Relaxed structures: P63/mmc MnSb(10-11) on P-62m Pd2Si(10-10)

3 cells of MnSb(10-11) on 4 of Pd2Si(10-10), with [01-1-1] along [1-216]; the film is strained by +4.5% and +3.0% in the plane and −4.1% along its normal. The learned potential PET-MAD placed the film on the substrate, for up to three pairs of terminations. DFT then relaxed up to 6 Å on each side of the interface, with the rest of the substrate held and the rest of the film rigid, and the same atoms of each slab alone.

The interface (24 Mn, 72 Pd, 24 Sb and 36 Si atoms), relaxed in r2SCAN+rVV10:
156
Lattice="6.9835 6.4656 0 -6.9835 6.4656 0 0 0 40.32" pbc="T T F"
Pd -1.746 1.715 6.907
Pd 1.746 1.715 6.907
Pd -1.746 8.18 6.907
Pd 1.746 8.18 6.907
Si -3.49 3.35 6.969
Si 0.001 3.35 6.969
Si 3.493 3.35 6.969
Si 0.001 9.816 6.969
Pd -3.49 5.903 7.232
Pd 0.002 5.903 7.232
Pd 3.494 5.903 7.232
Pd 0.002 12.369 7.232
Pd -1.746 4.128 8.409
Pd 1.746 4.128 8.409
Pd -1.746 10.594 8.409
Pd 1.746 10.594 8.409
Si -5.236 6.555 8.743
Si -1.744 6.555 8.743
Si 1.748 6.555 8.743
Si 5.239 6.555 8.743
Pd 0 2.016 9.157
Pd -3.492 8.481 9.157
Pd 0 8.481 9.157
Pd 3.491 8.481 9.157
Pd -3.491 5.158 10.338
Pd 0 5.158 10.338
Pd 3.492 5.158 10.338
Pd 0 11.624 10.338
Si -1.742 3.237 10.657
Si 1.749 3.237 10.657
Si -1.742 9.702 10.657
Si 1.749 9.702 10.657
Pd -5.238 7.308 11.013
Pd -1.746 7.308 11.013
Pd 1.746 7.308 11.013
Pd 5.237 7.308 11.013
Si 0 0 12.503
Pd 0 2.544 12.503
Pd -1.746 4.753 12.503
Pd 1.746 4.753 12.503
Si -3.492 6.466 12.503
Si 0 6.466 12.503
Si 3.492 6.466 12.503
Pd -3.492 9.009 12.503
Pd 0 9.009 12.503
Pd 3.492 9.009 12.503
Pd -1.746 11.219 12.503
Pd 1.746 11.219 12.503
Pd -5.238 7.322 13.986
Pd -1.746 7.322 13.986
Pd 1.746 7.322 13.986
Pd 5.238 7.322 13.986
Si -1.746 3.233 14.37
Si 1.746 3.233 14.37
Si -1.746 9.698 14.37
Si 1.746 9.698 14.37
Pd -3.492 5.194 14.706
Pd 0 5.194 14.706
Pd 3.492 5.194 14.706
Pd 0 11.659 14.706
Pd 0 1.961 15.9
Pd -3.492 8.427 15.9
Pd 0 8.426 15.9
Pd 3.492 8.426 15.9
Si -5.238 6.466 16.236
Si -1.746 6.466 16.236
Si 1.746 6.466 16.236
Si 5.238 6.466 16.236
Pd -1.746 4.089 16.62
Pd 1.746 4.089 16.62
Pd -1.746 10.555 16.62
Pd 1.746 10.555 16.62
Pd -3.451 5.838 17.935
Pd 3.497 5.836 17.938
Pd -0.011 5.796 17.976
Pd 1.683 8.048 18.048
Si 3.519 9.643 18.008
Pd -1.626 1.508 18.137
Si -0.017 3.281 18.12
Pd -5.297 7.986 18.145
Si -3.471 9.643 18.061
Pd -0.019 12.207 18.119
Pd -1.721 8.021 18.192
Si -0.038 9.76 18.184
Pd 1.853 4.089 19.48
Pd 1.871 10.593 19.476
Pd -1.878 4.095 19.573
Pd -1.898 10.621 19.671
Si 1.928 6.493 19.794
Si -2.129 6.478 20.014
Si -5.574 6.519 20.082
Pd 3.54 8.226 20.12
Si 5.502 6.602 20.274
Pd -3.648 8.292 20.441
Pd 0.099 8.387 20.376
Pd 0.056 2.046 20.476
Pd -0.012 5.642 20.896
Pd -3.981 5.367 21.645
Si 2.105 9.489 21.598
Pd 0.181 11.031 21.591
Si 2.34 4.538 21.681
Si -1.762 9.376 21.748
Si -1.802 4.208 21.941
Pd 4.573 5.329 22.222
Pd 2.191 6.955 22.206
Pd -1.906 7.044 22.434
Pd 4.985 8.281 22.397
Mn 0.333 0.41 22.664
Pd 1.913 2.537 22.933
Mn 0.316 8.752 23.173
Mn 0.336 4.765 23.285
Sb -4.131 6.686 24.094
Mn -2.291 4.564 24.324
Sb 2.872 8.84 24.299
Mn -2.28 9.036 24.34
Sb 2.938 4.698 24.43
Sb -0.278 11.132 24.464
Sb -0.355 2.446 24.591
Mn 4.785 6.749 24.582
Sb -0.471 6.793 24.823
Mn 2.215 2.352 25.944
Mn -4.789 4.625 25.926
Mn 2.14 6.783 26.045
Sb -2.298 4.586 27.203
Sb -2.272 8.9 27.193
Sb 4.719 6.751 27.287
Mn -0.412 2.442 27.372
Mn -0.405 11.059 27.351
Mn -0.451 6.737 27.479
Sb -5.518 6.737 27.638
Sb 1.461 4.568 27.654
Sb 1.453 8.934 27.652
Mn 4.008 4.59 28.958
Mn -2.976 6.745 28.958
Mn 4.008 8.9 28.958
Sb -0.422 2.435 30.171
Sb -0.422 6.745 30.171
Sb -0.422 11.056 30.171
Mn 1.485 4.59 30.414
Mn -5.498 6.745 30.414
Mn 1.485 8.9 30.414
Sb -3.591 4.59 30.656
Sb 3.393 6.745 30.656
Sb -3.591 8.9 30.656
Mn -1.037 4.59 31.869
Mn 5.946 6.745 31.869
Mn -1.037 8.9 31.869
Sb 1.516 4.59 33.082
Sb -5.467 6.745 33.082
Sb 1.516 8.9 33.082
Mn -3.56 4.59 33.325
Mn 3.423 6.745 33.325
Mn -3.56 8.9 33.325
Sb -1.653 2.435 33.567
Sb -1.653 6.745 33.567
Sb -1.653 11.056 33.567

The strained slab of P63/mmc MnSb(10-11) alone (24 Mn and 24 Sb atoms), relaxed in r2SCAN+rVV10:
48
Lattice="6.9835 6.4656 0 -6.9835 6.4656 0 0 0 24" pbc="T T F"
Mn 0.792 4.47 6.934
Mn -6.191 6.625 6.934
Mn 0.792 8.781 6.934
Sb 3.297 4.47 7.73
Sb -3.686 6.625 7.73
Sb 3.297 8.781 7.73
Sb -0.182 2.315 8.217
Mn -2.012 4.47 8.172
Sb -0.182 6.625 8.217
Mn 4.972 6.625 8.172
Mn -2.012 8.781 8.172
Sb -0.182 10.936 8.217
Mn 2.425 2.315 9.521
Mn -4.558 4.471 9.521
Mn 2.425 6.626 9.521
Sb -2.057 4.471 10.934
Sb 4.926 6.626 10.934
Sb -2.057 8.781 10.934
Mn -0.168 2.315 11.034
Mn -0.168 6.626 11.034
Mn -0.168 10.936 11.034
Sb 1.715 4.471 11.282
Sb -5.268 6.626 11.282
Sb 1.716 8.781 11.282
Mn 4.246 4.471 12.606
Mn -2.737 6.626 12.606
Mn 4.246 8.781 12.606
Sb -0.184 2.315 13.819
Sb -0.184 6.626 13.819
Sb -0.184 10.936 13.819
Mn 1.724 4.471 14.062
Mn -5.26 6.626 14.062
Mn 1.724 8.781 14.062
Sb -3.352 4.47 14.305
Sb 3.631 6.626 14.305
Sb -3.352 8.781 14.305
Mn -0.799 4.471 15.517
Mn 6.184 6.626 15.517
Mn -0.799 8.781 15.517
Sb 1.754 4.471 16.73
Sb -5.229 6.626 16.73
Sb 1.754 8.781 16.73
Mn -3.322 4.47 16.973
Mn 3.662 6.626 16.973
Mn -3.322 8.781 16.973
Sb -1.414 2.315 17.215
Sb -1.414 6.626 17.215
Sb -1.414 10.936 17.215

The interface (24 Mn, 72 Pd, 24 Sb and 36 Si atoms), relaxed in r2SCAN+rVV10:
156
Lattice="6.9835 6.4656 0 -6.9835 6.4656 0 0 0 40.32" pbc="T T F"
Pd -3.495 4.78 6.89
Pd -0.003 4.78 6.89
Pd 3.488 4.78 6.89
Pd -0.003 11.245 6.89
Si -1.747 3.169 7.15
Si 1.745 3.169 7.15
Si -1.747 9.635 7.15
Si 1.745 9.635 7.15
Pd -5.24 7.233 7.365
Pd -1.748 7.233 7.365
Pd 1.743 7.233 7.365
Pd 5.235 7.233 7.365
Si -3.494 6.455 8.832
Si -0.002 6.455 8.832
Si 3.489 6.455 8.832
Si -0.002 12.921 8.832
Pd -0.001 2.493 8.852
Pd -3.493 8.958 8.852
Pd -0.001 8.958 8.852
Pd 3.49 8.958 8.852
Pd -1.748 4.771 9.02
Pd 1.744 4.771 9.02
Pd -1.748 11.237 9.02
Pd 1.744 11.237 9.02
Pd -5.239 7.324 10.367
Pd -1.748 7.324 10.367
Pd 1.744 7.324 10.367
Pd 5.236 7.324 10.367
Si -1.738 3.208 10.791
Si 1.753 3.208 10.791
Si -1.738 9.674 10.791
Si 1.753 9.674 10.791
Pd -3.492 5.247 11.159
Pd -0.001 5.247 11.159
Pd 3.491 5.247 11.159
Pd -0.001 11.713 11.159
Pd 0 1.961 12.283
Pd -3.492 8.427 12.283
Pd 0 8.426 12.283
Pd 3.492 8.426 12.283
Si -5.238 6.466 12.619
Si -1.746 6.466 12.619
Si 1.746 6.466 12.619
Si 5.238 6.466 12.619
Pd -1.746 4.089 13.003
Pd 1.746 4.089 13.003
Pd -1.746 10.555 13.003
Pd 1.746 10.555 13.003
Si -3.492 3.233 14.486
Si 0 3.233 14.486
Si 3.492 3.233 14.486
Pd -3.492 5.777 14.486
Pd 0 5.777 14.486
Pd 3.492 5.777 14.486
Pd -5.238 7.986 14.486
Pd -1.746 7.986 14.486
Pd 1.746 7.986 14.486
Pd 5.238 7.986 14.486
Si 0 9.698 14.486
Pd 0 12.242 14.486
Pd -1.746 4.089 15.969
Pd 1.746 4.089 15.969
Pd -1.746 10.555 15.969
Pd 1.746 10.555 15.969
Si -5.238 6.466 16.352
Si -1.746 6.466 16.352
Si 1.746 6.466 16.352
Si 5.238 6.466 16.352
Pd 0 1.961 16.689
Pd -3.492 8.427 16.689
Pd 0 8.426 16.689
Pd 3.492 8.426 16.689
Pd 0.004 11.77 17.782
Pd -0.033 5.165 17.931
Pd 3.408 5.161 17.933
Pd -3.392 5.273 17.875
Si -1.926 3.316 18.212
Si 1.808 3.286 18.205
Si -1.674 9.693 18.181
Si 1.671 9.654 18.167
Pd -5.142 7.331 18.575
Pd -1.66 7.335 18.642
Pd 5.124 7.284 18.594
Pd 1.683 7.309 18.651
Pd -0.092 2.578 19.588
Si -6.92 6.51 19.927
Pd -3.398 9.064 19.916
Pd 1.777 11.219 19.921
Pd -1.687 11.239 19.989
Si 3.408 6.346 20.126
Si -3.457 6.529 20.138
Pd 3.503 8.921 20.1
Pd 1.595 4.739 20.233
Pd -1.716 4.804 20.302
Si -0.044 6.529 20.274
Pd 0.012 9 20.299
Si 5.296 7.701 21.338
Pd -5.317 7.652 21.44
Pd 1.778 7.247 21.733
Si 0.232 3.266 21.797
Pd -1.817 7.363 21.761
Si 1.977 9.759 21.778
Si -2.051 9.808 21.859
Pd 0.082 11.808 22.061
Pd -3.854 5.4 22.283
Pd 4.275 5.81 22.404
Pd -2.195 3.202 22.608
Pd 2.59 3.532 22.596
Mn -0.134 5.455 22.835
Mn 0.014 9.446 23.2
Mn -0.099 1.23 23.357
Sb -4.41 7.56 24.091
Sb 2.28 5.686 24.199
Mn -2.481 9.672 24.458
Sb 2.513 9.838 24.456
Mn -2.571 5.479 24.61
Mn 4.311 7.639 24.56
Sb -0.718 11.854 24.723
Sb -0.706 7.47 24.781
Sb -0.734 3.384 24.894
Mn 1.876 3.338 25.912
Mn -5.175 5.553 26.074
Mn 1.82 7.638 26.168
Sb -2.652 9.789 27.284
Sb -2.66 5.501 27.381
Sb 4.365 7.652 27.358
Mn -0.779 11.96 27.522
Mn -0.763 3.342 27.597
Mn -0.787 7.641 27.557
Sb 1.133 1.216 27.758
Sb 1.111 5.458 27.793
Sb 1.085 9.819 27.799
Mn -3.352 3.342 29.097
Mn 3.631 5.497 29.097
Mn -3.352 7.652 29.097
Sb -0.799 3.342 30.31
Sb -0.799 7.652 30.31
Sb -0.799 11.962 30.31
Mn 1.108 1.186 30.552
Mn 1.108 5.497 30.552
Mn 1.108 9.807 30.552
Sb 3.016 3.342 30.795
Sb -3.968 5.497 30.795
Sb 3.016 7.652 30.795
Mn -1.414 5.497 32.008
Mn 5.569 7.652 32.008
Mn -1.414 9.807 32.008
Sb 1.139 1.186 33.221
Sb 1.139 5.497 33.221
Sb 1.139 9.807 33.221
Mn 3.047 3.342 33.463
Mn -3.937 5.497 33.463
Mn 3.047 7.652 33.463
Sb -2.029 3.342 33.706
Sb 4.954 5.497 33.706
Sb -2.029 7.652 33.706

The interface (24 Mn, 72 Pd, 24 Sb and 36 Si atoms), relaxed in r2SCAN+rVV10:
156
Lattice="6.9835 6.4656 0 -6.9835 6.4656 0 0 0 40.32" pbc="T T F"
Pd -1.75 4.073 6.726
Pd 1.741 4.073 6.726
Pd -1.75 10.538 6.726
Pd 1.741 10.538 6.726
Si -5.237 6.448 7.145
Si -1.745 6.448 7.145
Si 1.747 6.448 7.145
Si 5.238 6.448 7.145
Pd -0.001 1.794 7.395
Pd -3.492 8.26 7.395
Pd -0.001 8.26 7.395
Pd 3.491 8.26 7.395
Pd -3.492 5.278 8.56
Pd -0.001 5.278 8.56
Pd 3.491 5.278 8.56
Pd -0.001 11.744 8.56
Si -1.74 3.245 8.863
Si 1.752 3.245 8.863
Si -1.74 9.711 8.863
Si 1.752 9.711 8.863
Pd -5.239 7.366 9.38
Pd -1.747 7.366 9.38
Pd 1.745 7.366 9.38
Pd 5.237 7.366 9.38
Pd -1.746 4.751 10.749
Pd 1.746 4.751 10.749
Pd -1.746 11.217 10.749
Pd 1.746 11.217 10.749
Pd 0 2.581 10.832
Si -3.492 6.459 10.807
Si 0 6.459 10.807
Si 3.491 6.459 10.807
Pd -3.492 9.047 10.832
Pd 0 9.047 10.832
Pd 3.491 9.047 10.832
Si 0 12.924 10.807
Pd -5.238 7.322 12.256
Pd -1.746 7.322 12.256
Pd 1.746 7.322 12.256
Pd 5.238 7.322 12.256
Si -1.746 3.233 12.64
Si 1.746 3.233 12.64
Si -1.746 9.698 12.64
Si 1.746 9.698 12.64
Pd -3.492 5.194 12.976
Pd 0 5.194 12.976
Pd 3.492 5.194 12.976
Pd 0 11.659 12.976
Pd 0 1.961 14.17
Pd -3.492 8.427 14.17
Pd 0 8.426 14.17
Pd 3.492 8.426 14.17
Si -5.238 6.466 14.506
Si -1.746 6.466 14.506
Si 1.746 6.466 14.506
Si 5.238 6.466 14.506
Pd -1.746 4.089 14.89
Pd 1.746 4.089 14.89
Pd -1.746 10.555 14.89
Pd 1.746 10.555 14.89
Si -3.492 3.233 16.373
Si 0 3.233 16.373
Si 3.492 3.233 16.373
Pd -3.492 5.777 16.373
Pd 0 5.777 16.373
Pd 3.492 5.777 16.373
Pd -5.238 7.986 16.373
Pd -1.746 7.986 16.373
Pd 1.746 7.986 16.373
Pd 5.238 7.986 16.373
Si 0 9.698 16.373
Pd 0 12.242 16.373
Pd -1.737 4.089 17.918
Pd 1.751 4.093 17.909
Pd -1.797 10.462 17.917
Pd 1.781 10.465 17.912
Si -5.16 6.485 18.175
Si 5.111 6.46 18.186
Si -1.711 6.486 18.252
Si 1.746 6.48 18.258
Pd 0.013 8.177 18.495
Pd 0.013 1.958 18.581
Pd -3.584 8.349 18.608
Pd 3.571 8.329 18.561
Pd -0.014 12.001 19.238
Pd -3.505 5.455 19.664
Pd 0.025 5.366 19.78
Pd 3.479 5.398 19.761
Si -1.75 3.241 20.168
Si 1.696 3.287 20.18
Si -2.3 9.807 20.194
Si 2.428 9.773 20.166
Pd 5.38 7.307 20.631
Pd -1.757 7.528 20.575
Pd 1.825 7.511 20.587
Pd -5.431 7.292 20.668
Pd 0.065 9.72 20.814
Si 0.062 12.046 21.573
Pd -0.04 2.976 21.822
Pd -1.909 5.002 21.91
Si 0.018 6.696 21.884
Pd 1.863 5.001 22.035
Si -3.529 6.656 21.986
Pd -4.822 4.643 22.143
Si 3.554 6.666 22.067
Pd -3.746 8.984 22.066
Pd 4.935 4.713 22.203
Pd 3.929 8.939 22.345
Mn -0.481 0.821 23.236
Mn -0.435 9.019 23.184
Mn -0.202 5.077 23.747
Sb -4.864 7.431 24.328
Sb 2.079 9.419 24.373
Mn -3.048 5.109 24.459
Sb 2.274 5.143 24.687
Mn 3.972 7.295 24.734
Mn -2.943 9.467 24.693
Sb -1.128 2.894 24.923
Sb -1.099 11.57 24.855
Sb -1.219 7.221 25.067
Mn -5.509 5.121 26.133
Mn 1.449 2.984 26.291
Mn 1.41 7.33 26.25
Sb -3.032 5.131 27.452
Sb 3.958 7.308 27.506
Sb -2.986 9.432 27.506
Mn -1.142 2.982 27.693
Mn -1.155 11.612 27.671
Mn -1.151 7.277 27.755
Sb 0.753 0.802 27.892
Sb 0.735 5.147 27.949
Sb 0.729 9.462 27.922
Mn 3.267 5.136 29.241
Mn -3.717 7.292 29.241
Mn 3.267 9.447 29.241
Sb -1.163 2.981 30.453
Sb -1.163 7.292 30.453
Sb -1.163 11.602 30.453
Mn 0.744 0.826 30.696
Mn 0.744 5.136 30.696
Mn 0.744 9.447 30.696
Sb 2.651 2.981 30.939
Sb -4.332 5.136 30.939
Sb 2.651 7.292 30.939
Mn -1.779 5.136 32.152
Mn 5.205 7.292 32.152
Mn -1.779 9.447 32.152
Sb 0.775 0.826 33.364
Sb 0.775 5.136 33.364
Sb 0.775 9.447 33.364
Mn 2.682 2.981 33.607
Mn -4.301 5.136 33.607
Mn 2.682 7.292 33.607
Sb -2.394 2.981 33.85
Sb 4.59 5.136 33.85
Sb -2.394 7.292 33.85
